Relaxed structures: Pm-3m Sc3InN(100) on Fm-3m Au(100)

2 cells of Sc3InN(100) on 5 of Au(100), with [01-1] along [01-3]; the film is strained by +3.2% and +3.2% in the plane and −1.9% along its normal. The learned potential PET-MAD placed the film on the substrate, for up to three pairs of terminations. DFT then relaxed up to 6 Å on each side of the interface, with the rest of the substrate held and the rest of the film rigid, and the same atoms of each slab alone.

The interface (30 Au, 6 In, 6 N and 18 Sc atoms), relaxed in r2SCAN+rVV10:
60
Lattice="2.9074 5.8147 0 -5.8147 2.9074 0 0 0 38.4" pbc="T T F"
Au -1.451 1.448 7.335
Au -4.358 4.355 7.335
Au -1.451 4.355 7.335
Au 1.456 4.355 7.335
Au -1.451 7.262 7.335
Au -2.906 2.9 9.372
Au 0.001 2.9 9.372
Au -2.906 5.807 9.372
Au 0.001 5.807 9.372
Au -2.906 8.715 9.372
Au -1.447 1.457 11.44
Au -4.354 4.364 11.44
Au -1.447 4.364 11.44
Au 1.46 4.364 11.44
Au -1.447 7.271 11.44
Au -5.784 2.913 13.488
Au -2.912 2.921 13.497
Au 0.01 2.929 13.498
Au -2.906 5.823 13.478
Au 0 5.803 13.489
Au -1.446 1.447 15.421
Au 1.492 4.341 15.561
Au -4.304 4.396 15.577
Au -1.486 4.429 15.572
Au -1.487 7.25 15.568
Au -0.073 2.926 17.5
Au 0.023 0.075 17.575
Au -2.894 2.83 17.564
Au 0.066 5.813 17.596
Au -3.007 5.847 18.245
Sc 1.747 5.018 19.92
Sc -0.992 6.908 19.896
Sc 0.647 2.068 19.994
Sc -2.168 3.807 20.004
N -4.377 3.04 20.375
N -0.104 4.204 20.375
In -1.601 1.467 22.334
Sc -4.505 2.966 22.407
Sc -0.147 4.402 22.406
In -3.021 5.878 22.407
Sc 0.591 2.226 24.602
N -4.499 2.952 24.603
Sc -2.319 3.681 24.603
N -0.138 4.406 24.603
Sc 2.042 5.134 24.603
Sc -0.862 6.587 24.602
In -1.588 1.497 26.734
In -3.042 5.858 26.734
Sc -4.497 2.954 26.774
Sc -0.136 4.407 26.774
Sc 0.594 2.225 28.942
N -4.498 2.949 28.945
Sc -2.318 3.677 28.944
N -0.137 4.403 28.945
Sc 2.043 5.131 28.944
Sc -0.86 6.586 28.942
In -1.589 1.498 30.95
In -3.043 5.859 30.95
Sc -4.498 2.953 31.061
Sc -0.137 4.406 31.061

The strained slab of Pm-3m Sc3InN(100) alone (6 In, 6 N and 18 Sc atoms), relaxed in r2SCAN+rVV10:
30
Lattice="2.9074 5.8147 0 -5.8147 2.9074 0 0 0 24" pbc="T T F"
Sc 0.59 2.24 6.537
Sc -2.317 3.69 6.537
Sc 2.045 5.144 6.537
Sc -0.863 6.601 6.536
N -4.494 2.959 6.605
N -0.133 4.413 6.605
In -1.589 1.51 8.75
Sc -4.498 2.965 8.768
Sc -0.137 4.419 8.768
In -3.043 5.871 8.75
Sc 0.593 2.238 10.957
N -4.497 2.964 10.958
Sc -2.317 3.692 10.958
N -0.136 4.418 10.958
Sc 2.044 5.146 10.958
Sc -0.861 6.599 10.957
In -1.587 1.509 13.089
Sc -4.496 2.965 13.129
Sc -0.135 4.419 13.129
In -3.04 5.87 13.089
Sc 0.595 2.237 15.297
N -4.497 2.961 15.3
Sc -2.317 3.689 15.298
N -0.135 4.415 15.3
Sc 2.045 5.143 15.298
Sc -0.858 6.598 15.297
In -1.588 1.51 17.305
In -3.042 5.87 17.305
Sc -4.496 2.965 17.415
Sc -0.135 4.418 17.415

The interface (30 Au, 6 In, 6 N and 18 Sc atoms), relaxed in r2SCAN+rVV10:
60
Lattice="2.9074 5.8147 0 -5.8147 2.9074 0 0 0 38.4" pbc="T T F"
Au -1.451 1.448 7.467
Au -4.358 4.355 7.467
Au -1.451 4.355 7.467
Au 1.456 4.355 7.467
Au -1.451 7.262 7.467
Au -2.906 2.9 9.504
Au 0.001 2.9 9.504
Au -2.906 5.807 9.504
Au 0.001 5.807 9.504
Au -2.906 8.715 9.504
Au -1.447 1.457 11.571
Au -4.354 4.364 11.571
Au -1.447 4.364 11.571
Au 1.46 4.364 11.571
Au -1.447 7.271 11.571
Au 0.002 0.024 13.613
Au -2.912 2.907 13.612
Au 0.025 2.924 13.616
Au -2.888 5.81 13.615
Au 0.008 5.821 13.656
Au 1.525 4.302 15.649
Au -1.368 1.518 15.652
Au -1.523 4.315 15.652
Au -1.493 7.364 15.655
Au -4.347 4.375 15.804
Au 0.007 5.823 17.375
Au -0.107 0.127 17.885
Au -2.99 2.803 17.898
Au 0.109 3.037 17.86
Au -2.78 5.751 17.87
Sc -4.329 4.409 19.884
Sc 0.058 5.874 19.982
In -1.408 2.967 20.163
In -2.861 7.308 20.162
Sc -0.661 0.735 22.183
Sc -3.545 2.251 22.18
Sc 0.729 3.667 22.181
N -4.316 4.412 22.169
Sc -2.153 5.183 22.178
N 0.049 5.867 22.196
In -1.407 2.96 24.382
Sc -4.313 4.413 24.353
Sc 0.047 5.867 24.36
In -2.86 7.32 24.382
Sc -0.681 0.78 26.554
Sc -3.585 2.233 26.553
Sc 0.776 3.687 26.553
N -4.314 4.413 26.553
Sc -2.134 5.141 26.554
N 0.047 5.867 26.553
Sc -4.313 4.415 28.721
Sc 0.048 5.868 28.721
In -1.401 2.958 28.754
In -2.855 7.319 28.754
Sc -0.683 0.774 30.924
Sc -3.589 2.23 30.924
Sc 0.772 3.684 30.924
N -4.309 4.408 30.87
Sc -2.137 5.135 30.924
N 0.051 5.861 30.87

The strained slab of Pm-3m Sc3InN(100) alone (6 In, 6 N and 18 Sc atoms), relaxed in r2SCAN+rVV10:
30
Lattice="2.9074 5.8147 0 -5.8147 2.9074 0 0 0 24" pbc="T T F"
Sc -4.305 4.423 6.521
Sc 0.056 5.877 6.521
In -1.398 2.97 6.636
In -2.851 7.33 6.636
Sc -0.671 0.789 8.638
Sc -3.578 2.243 8.638
Sc 0.783 3.696 8.638
N -4.305 4.423 8.649
Sc -2.125 5.15 8.638
N 0.056 5.877 8.649
Sc -4.305 4.424 10.844
Sc 0.056 5.878 10.844
In -1.398 2.97 10.868
In -2.852 7.331 10.868
Sc -0.672 0.79 13.044
Sc -3.577 2.243 13.043
Sc 0.784 3.697 13.043
N -4.306 4.423 13.043
Sc -2.126 5.152 13.044
N 0.055 5.877 13.043
In -1.393 2.968 15.244
Sc -4.305 4.425 15.211
Sc 0.056 5.878 15.211
In -2.847 7.329 15.244
Sc -0.675 0.784 17.414
Sc -3.581 2.241 17.414
Sc 0.78 3.694 17.414
N -4.301 4.418 17.36
Sc -2.129 5.145 17.414
N 0.06 5.872 17.36
